Relaxed structures from a DFT study of interstitial H at the coincidence interface of B20 CoSi(001) with Ti-terminated TiN(111)

They can include metastable forms and reference structures, such as a clean host or a free molecule. Learned potentials proposed many of the starting structures, and made any amorphous part.

A slab (Co72HN45Si72Ti60, net moment 8.4 μB), relaxed in r2SCAN with the first 54 atoms held:
250
Lattice="8.7644 0 0 -4.3822 13.1466 0 0 0 34.04" pbc="T T F"
N 2.917 3.534 12.516
N 0.014 3.611 12.501
N -1.472 6.168 12.519
N 1.44 6.208 12.533
N 4.38 0.949 12.618
N 1.45 0.997 12.553
N 7.294 0.954 12.572
N 5.823 3.569 12.569
N 4.365 6.162 12.551
N -0.006 8.824 12.609
N 2.901 8.774 12.597
N 5.819 8.817 12.614
N -1.475 11.44 12.634
N 4.403 11.509 12.608
N 1.457 11.472 12.668
Ti 7.329 2.768 13.596
Ti 2.895 5.268 13.582
Ti 2.973 10.552 13.641
Ti 0.004 0.122 13.714
Ti 2.877 0.099 13.688
Ti -0.015 5.352 13.735
Ti -1.472 7.897 13.672
Ti 5.854 0.094 13.85
Ti 4.371 2.693 13.777
Ti 1.453 2.789 13.754
Ti 5.835 5.296 13.75
Ti 1.444 7.903 13.841
Ti 4.337 7.865 13.765
Ti -2.953 10.542 13.784
Ti -0.01 10.596 13.877
Si 2.731 1.835 15.731
Co -0.924 4.048 15.664
Co 3.558 4.154 15.66
Si 2.69 6.474 15.738
Si 6.923 1.785 15.807
Si -1.687 6.347 15.753
Co -0.784 8.612 15.798
Co 3.519 8.699 15.791
Co -0.718 12.825 15.825
Co 3.406 12.785 15.813
Si -1.666 10.73 15.935
Si 2.469 10.727 15.968
Si 1.313 4.169 16.13
Si -3.056 12.839 16.119
Si 5.69 4.057 16.34
Si 5.723 8.518 16.328
Co 0.435 1.923 16.429
Co 0.453 6.366 16.543
Co 4.849 6.366 16.525
Si 1.326 8.508 16.544
Co 4.838 10.729 16.612
Si 1.307 12.811 16.645
Co 4.795 1.92 16.656
Co 0.402 10.696 16.824
Ti -0.01 0.081 6.525
Ti 2.912 0.08 6.527
Ti 5.834 0.082 6.527
Ti 1.451 2.716 6.506
Ti 4.373 2.715 6.508
Ti 7.296 2.717 6.51
Ti -0.01 5.357 6.502
Ti 2.911 5.357 6.504
Ti 5.835 5.36 6.505
Ti -1.471 7.991 6.52
Ti 1.449 7.992 6.52
Ti 4.374 7.991 6.52
Ti -2.931 10.608 6.531
Ti -0.01 10.608 6.534
Ti 2.913 10.61 6.536
N -0.01 1.831 7.635
N 2.916 1.831 7.636
N 5.833 1.831 7.638
N -1.472 4.468 7.623
N 1.453 4.468 7.624
N 4.373 4.469 7.624
N -0.011 7.105 7.639
N 2.912 7.104 7.637
N 5.833 7.106 7.642
N -1.47 9.73 7.661
N 1.451 9.73 7.662
N 4.371 9.729 7.66
N 2.91 12.35 7.658
N -2.928 12.35 7.658
N -0.009 12.35 7.66
Ti -0.012 3.582 8.833
Ti 2.917 3.58 8.838
Ti 5.832 3.575 8.835
Ti -1.471 6.214 8.844
Ti 1.453 6.214 8.834
Ti 4.37 6.211 8.841
Ti 4.373 0.946 8.862
Ti 7.293 0.949 8.858
Ti 1.454 0.953 8.853
Ti -2.93 8.847 8.875
Ti -0.011 8.845 8.874
Ti 2.909 8.843 8.872
Ti -1.464 11.473 8.884
Ti 1.45 11.469 8.883
Ti 4.373 11.471 8.874
N -0.009 0.074 10.124
N 2.921 0.064 10.126
N 5.829 0.068 10.136
N 1.457 2.704 10.092
N 4.378 2.697 10.097
N 7.291 2.704 10.094
N -0.01 5.345 10.091
N 2.914 5.334 10.084
N 5.83 5.337 10.091
N -1.475 7.966 10.121
N 1.448 7.971 10.124
N 4.372 7.966 10.118
N -2.929 10.59 10.139
N 2.908 10.589 10.141
N -0.009 10.589 10.151
Ti 0.006 1.829 11.339
Ti 1.438 4.448 11.306
Ti 4.392 4.443 11.346
Ti -1.482 4.471 11.341
Ti 2.917 1.825 11.356
Ti 5.827 1.812 11.358
Ti -0.004 7.092 11.362
Ti 2.906 7.094 11.361
Ti 5.819 7.078 11.368
Ti -1.464 9.723 11.417
Ti 1.437 9.722 11.421
Ti 4.372 9.714 11.395
Ti -2.937 12.325 11.366
Ti 0.008 12.326 11.438
Ti 2.908 12.355 11.401
Co 2.559 0.958 17.848
Co -1.782 5.374 17.844
Co 2.593 5.376 17.804
Co 7.02 0.998 17.944
Si -0.875 3.223 17.88
Si 3.455 3.244 17.884
Si -0.892 7.61 17.942
Si 3.506 7.627 17.928
Co -1.811 9.732 17.966
Co 2.616 9.761 18.01
Si -0.922 12.006 18.041
Si 3.509 11.986 18.012
Si 0.465 1.039 18.705
Si 0.474 5.403 18.676
Si 4.841 5.405 18.677
Si 4.836 1.047 18.78
Co 1.345 3.159 18.76
Co 5.74 3.175 18.788
Co 1.358 7.539 18.812
Co 5.729 7.532 18.801
Si 4.842 9.793 18.774
Si 0.469 9.78 18.858
Co -3.041 11.93 18.859
Co 1.355 11.947 18.903
Co -0.843 4.1 20.045
Co 3.521 4.099 20.038
Si 2.644 1.868 20.125
Si 7.047 1.874 20.143
Si -1.723 6.219 20.119
Si 2.663 6.222 20.113
Co -0.862 8.449 20.108
Co 3.537 8.457 20.105
Co -0.869 12.882 20.125
Co 3.545 12.879 20.124
Si -1.732 10.612 20.185
Si 2.67 10.622 20.196
Si 1.29 4.047 20.925
Si 5.668 4.05 20.927
Co 0.422 1.917 21.005
Co 4.791 1.917 21.005
Co 0.419 6.273 20.99
Co 4.795 6.271 20.987
Si 1.295 8.407 20.974
Si 5.672 8.409 20.965
Co 0.41 10.666 21.047
Co 4.803 10.666 21.036
Si -3.1 12.82 20.985
Si 1.281 12.822 20.998
Co 2.602 0.998 22.293
Co 6.987 0.997 22.291
Si -0.902 3.233 22.324
Si 3.476 3.233 22.325
Co -1.779 5.36 22.271
Co 2.603 5.359 22.272
Si -0.901 7.592 22.339
Si 3.482 7.592 22.337
Co -1.783 9.737 22.305
Co 2.604 9.738 22.305
Si -0.908 11.994 22.359
Si 3.481 11.993 22.358
Si 0.466 5.412 23.14
Si 4.849 5.412 23.142
Si 0.464 1.042 23.154
Si 4.845 1.043 23.155
Co 1.337 3.181 23.201
Co 5.718 3.179 23.195
Co 1.336 7.548 23.21
Co 5.717 7.551 23.211
Si 0.471 9.793 23.167
Si 4.851 9.796 23.165
Co -3.046 11.946 23.221
Co 1.337 11.945 23.224
Co -0.844 4.103 24.474
Co 3.538 4.105 24.479
Si -1.732 6.241 24.547
Co -0.838 8.481 24.481
Co 3.543 8.479 24.478
Co -0.844 12.874 24.492
Co 3.538 12.873 24.492
Si 2.645 1.866 24.557
Si 7.028 1.866 24.552
Si 2.648 6.237 24.551
Si -1.733 10.622 24.557
Si 2.649 10.62 24.565
Co 0.399 1.887 25.379
Co 4.78 1.891 25.382
Si 1.277 4.043 25.364
Si 5.664 4.04 25.357
Co 0.393 6.269 25.376
Co 4.786 6.273 25.375
Si 1.28 8.414 25.378
Si 5.671 8.411 25.376
Co 0.404 10.647 25.384
Co 4.781 10.643 25.386
Si -3.105 12.799 25.379
Si 1.28 12.806 25.376
Co -1.74 5.33 26.642
Co -1.734 9.723 26.643
Co 2.635 0.95 26.659
Co 7.021 0.958 26.657
Co 2.639 5.336 26.655
Co 2.65 9.705 26.666
Si -0.873 3.19 26.912
Si 3.508 3.191 26.92
Si 3.513 7.561 26.927
Si -0.874 11.947 26.927
Si 3.508 11.952 26.913
Si -0.893 7.56 26.99
Si 0.495 0.949 27.543
Si 4.878 0.955 27.543
Co 1.314 3.129 27.497
Co 5.694 3.134 27.497
Si 0.498 5.34 27.536
Si 4.884 5.349 27.542
Co 1.314 7.509 27.5
Co 5.685 7.47 27.507
Si 0.495 9.716 27.543
Si 4.904 9.667 27.545
Co -3.073 11.868 27.507
Co 1.317 11.892 27.496
H 5.939 7.755 28.935

A slab (Co72HN45Si72Ti60, net moment 9.3 μB), relaxed in r2SCAN with the first 54 atoms held:
250
Lattice="8.7644 0 0 -4.3822 13.1466 0 0 0 34.04" pbc="T T F"
N 2.917 3.534 12.516
N 0.014 3.611 12.501
N -1.472 6.168 12.519
N 1.44 6.208 12.533
N 4.38 0.949 12.618
N 1.45 0.997 12.553
N 7.294 0.954 12.572
N 5.823 3.569 12.569
N 4.365 6.162 12.551
N -0.006 8.824 12.609
N 2.901 8.774 12.597
N 5.819 8.817 12.614
N -1.475 11.44 12.634
N 4.403 11.509 12.608
N 1.457 11.472 12.668
Ti 7.329 2.768 13.596
Ti 2.895 5.268 13.582
Ti 2.973 10.552 13.641
Ti 0.004 0.122 13.714
Ti 2.877 0.099 13.688
Ti -0.015 5.352 13.735
Ti -1.472 7.897 13.672
Ti 5.854 0.094 13.85
Ti 4.371 2.693 13.777
Ti 1.453 2.789 13.754
Ti 5.835 5.296 13.75
Ti 1.444 7.903 13.841
Ti 4.337 7.865 13.765
Ti -2.953 10.542 13.784
Ti -0.01 10.596 13.877
Si 2.731 1.835 15.731
Co -0.924 4.048 15.664
Co 3.558 4.154 15.66
Si 2.69 6.474 15.738
Si 6.923 1.785 15.807
Si -1.687 6.347 15.753
Co -0.784 8.612 15.798
Co 3.519 8.699 15.791
Co -0.718 12.825 15.825
Co 3.406 12.785 15.813
Si -1.666 10.73 15.935
Si 2.469 10.727 15.968
Si 1.313 4.169 16.13
Si -3.056 12.839 16.119
Si 5.69 4.057 16.34
Si 5.723 8.518 16.328
Co 0.435 1.923 16.429
Co 0.453 6.366 16.543
Co 4.849 6.366 16.525
Si 1.326 8.508 16.544
Co 4.838 10.729 16.612
Si 1.307 12.811 16.645
Co 4.795 1.92 16.656
Co 0.402 10.696 16.824
Ti -0.01 0.081 6.525
Ti 2.912 0.08 6.527
Ti 5.834 0.082 6.527
Ti 1.451 2.716 6.506
Ti 4.373 2.715 6.508
Ti 7.296 2.717 6.51
Ti -0.01 5.357 6.502
Ti 2.911 5.357 6.504
Ti 5.835 5.36 6.505
Ti -1.471 7.991 6.52
Ti 1.449 7.992 6.52
Ti 4.374 7.991 6.52
Ti -2.931 10.608 6.531
Ti -0.011 10.608 6.534
Ti 2.912 10.61 6.536
N -0.01 1.831 7.635
N 2.915 1.831 7.636
N 5.833 1.831 7.638
N -1.472 4.468 7.623
N 1.453 4.468 7.624
N 4.373 4.469 7.624
N -0.011 7.105 7.639
N 2.912 7.104 7.637
N 5.833 7.106 7.642
N -1.47 9.73 7.661
N 1.451 9.73 7.662
N 4.371 9.729 7.66
N 2.91 12.35 7.658
N -2.928 12.35 7.658
N -0.009 12.35 7.66
Ti -0.012 3.582 8.833
Ti 2.917 3.58 8.838
Ti 5.832 3.575 8.835
Ti -1.471 6.214 8.844
Ti 1.453 6.214 8.834
Ti 4.37 6.211 8.841
Ti 4.373 0.946 8.862
Ti 7.293 0.949 8.858
Ti 1.454 0.953 8.853
Ti -2.93 8.847 8.875
Ti -0.011 8.845 8.874
Ti 2.909 8.843 8.872
Ti -1.464 11.472 8.884
Ti 1.45 11.469 8.883
Ti 4.373 11.471 8.874
N -0.009 0.074 10.124
N 2.921 0.064 10.126
N 5.829 0.068 10.136
N 1.457 2.704 10.092
N 4.378 2.697 10.097
N 7.291 2.704 10.094
N -0.01 5.345 10.091
N 2.914 5.334 10.084
N 5.83 5.337 10.091
N -1.475 7.966 10.121
N 1.448 7.971 10.124
N 4.372 7.966 10.118
N -2.929 10.59 10.139
N 2.908 10.589 10.141
N -0.009 10.589 10.151
Ti 0.006 1.829 11.339
Ti 1.438 4.448 11.306
Ti 4.392 4.443 11.346
Ti -1.482 4.471 11.341
Ti 2.917 1.825 11.356
Ti 5.827 1.812 11.358
Ti -0.004 7.092 11.362
Ti 2.906 7.094 11.361
Ti 5.819 7.078 11.368
Ti -1.464 9.723 11.417
Ti 1.437 9.722 11.421
Ti 4.372 9.714 11.395
Ti -2.937 12.325 11.366
Ti 0.008 12.326 11.438
Ti 2.908 12.355 11.401
Co 2.559 0.958 17.848
Co -1.782 5.374 17.844
Co 2.593 5.376 17.805
Co 7.019 0.998 17.944
Si -0.875 3.224 17.879
Si 3.455 3.244 17.883
Si -0.892 7.61 17.942
Si 3.506 7.627 17.928
Co -1.811 9.732 17.966
Co 2.615 9.761 18.011
Si -0.923 12.005 18.041
Si 3.509 11.985 18.012
Si 0.465 1.039 18.704
Si 0.473 5.404 18.676
Si 4.841 5.405 18.677
Si 4.835 1.047 18.78
Co 1.345 3.16 18.759
Co 5.74 3.175 18.788
Co 1.357 7.539 18.812
Co 5.729 7.534 18.801
Si 4.841 9.792 18.774
Si 0.468 9.78 18.858
Co -3.042 11.93 18.859
Co 1.355 11.947 18.903
Co -0.843 4.101 20.045
Co 3.52 4.1 20.038
Si 2.643 1.868 20.125
Si 7.047 1.875 20.143
Si -1.724 6.219 20.119
Si 2.662 6.223 20.113
Co -0.864 8.45 20.109
Co 3.535 8.457 20.106
Co -0.87 12.882 20.125
Co 3.544 12.879 20.124
Si -1.734 10.611 20.186
Si 2.669 10.622 20.197
Si 1.289 4.049 20.925
Si 5.668 4.051 20.927
Co 0.422 1.918 21.003
Co 4.791 1.917 21.004
Co 0.417 6.274 20.99
Co 4.796 6.272 20.985
Si 1.294 8.408 20.973
Si 5.671 8.41 20.965
Co 0.409 10.665 21.046
Co 4.801 10.665 21.037
Si -3.101 12.82 20.984
Si 1.281 12.823 20.997
Co 2.604 0.998 22.291
Co 6.989 0.999 22.29
Si -0.902 3.233 22.323
Si 3.475 3.233 22.323
Co -1.778 5.36 22.273
Co 2.605 5.362 22.271
Si -0.904 7.591 22.341
Si 3.483 7.594 22.34
Co -1.783 9.736 22.309
Co 2.605 9.738 22.307
Si -0.91 11.993 22.358
Si 3.48 11.994 22.356
Si 0.465 1.044 23.15
Si 0.467 5.41 23.136
Si 4.847 5.411 23.136
Si 4.846 1.043 23.152
Co 1.337 3.18 23.199
Co 5.717 3.181 23.196
Co 1.335 7.55 23.21
Co 5.714 7.552 23.211
Si 0.467 9.791 23.166
Si 4.847 9.792 23.168
Co -3.049 11.943 23.222
Co 1.335 11.944 23.22
Si 7.031 1.871 24.55
Co -0.843 4.103 24.477
Co 3.536 4.104 24.476
Si -1.736 6.236 24.546
Si 2.647 6.238 24.548
Co -0.841 8.478 24.488
Co 3.532 8.481 24.496
Co -0.837 12.871 24.491
Co 3.543 12.879 24.49
Si 2.649 1.866 24.554
Si -1.734 10.625 24.558
Si 2.644 10.623 24.563
Co 0.406 1.887 25.383
Co 4.784 1.885 25.38
Si 1.28 4.041 25.361
Si 5.661 4.038 25.36
Co 0.399 6.268 25.372
Co 4.779 6.264 25.373
Si 1.289 8.42 25.369
Si 5.657 8.414 25.37
Co 0.407 10.647 25.382
Co 4.771 10.651 25.391
Si -3.087 12.809 25.363
Si 1.282 12.8 25.372
Co -1.745 5.33 26.649
Co -1.747 9.712 26.645
Co 2.651 0.948 26.662
Co 7.014 0.956 26.654
Co 2.636 5.337 26.652
Co 2.646 9.72 26.695
Si -0.868 3.192 26.916
Si 3.512 3.196 26.91
Si -0.878 7.549 26.919
Si 3.514 7.562 26.931
Si -0.846 11.947 26.942
Si 3.559 12.029 26.878
Si 4.877 0.952 27.541
Co 1.32 3.137 27.493
Co 5.699 3.13 27.489
Si 0.494 5.341 27.536
Si 4.879 5.336 27.538
Co 1.308 7.517 27.499
Co 5.701 7.503 27.497
Si 0.432 9.693 27.514
Si 4.91 9.717 27.55
Co -3.052 11.896 27.484
Co 1.368 11.855 27.513
Si 0.515 0.968 27.554
H 2.461 10.769 28.027
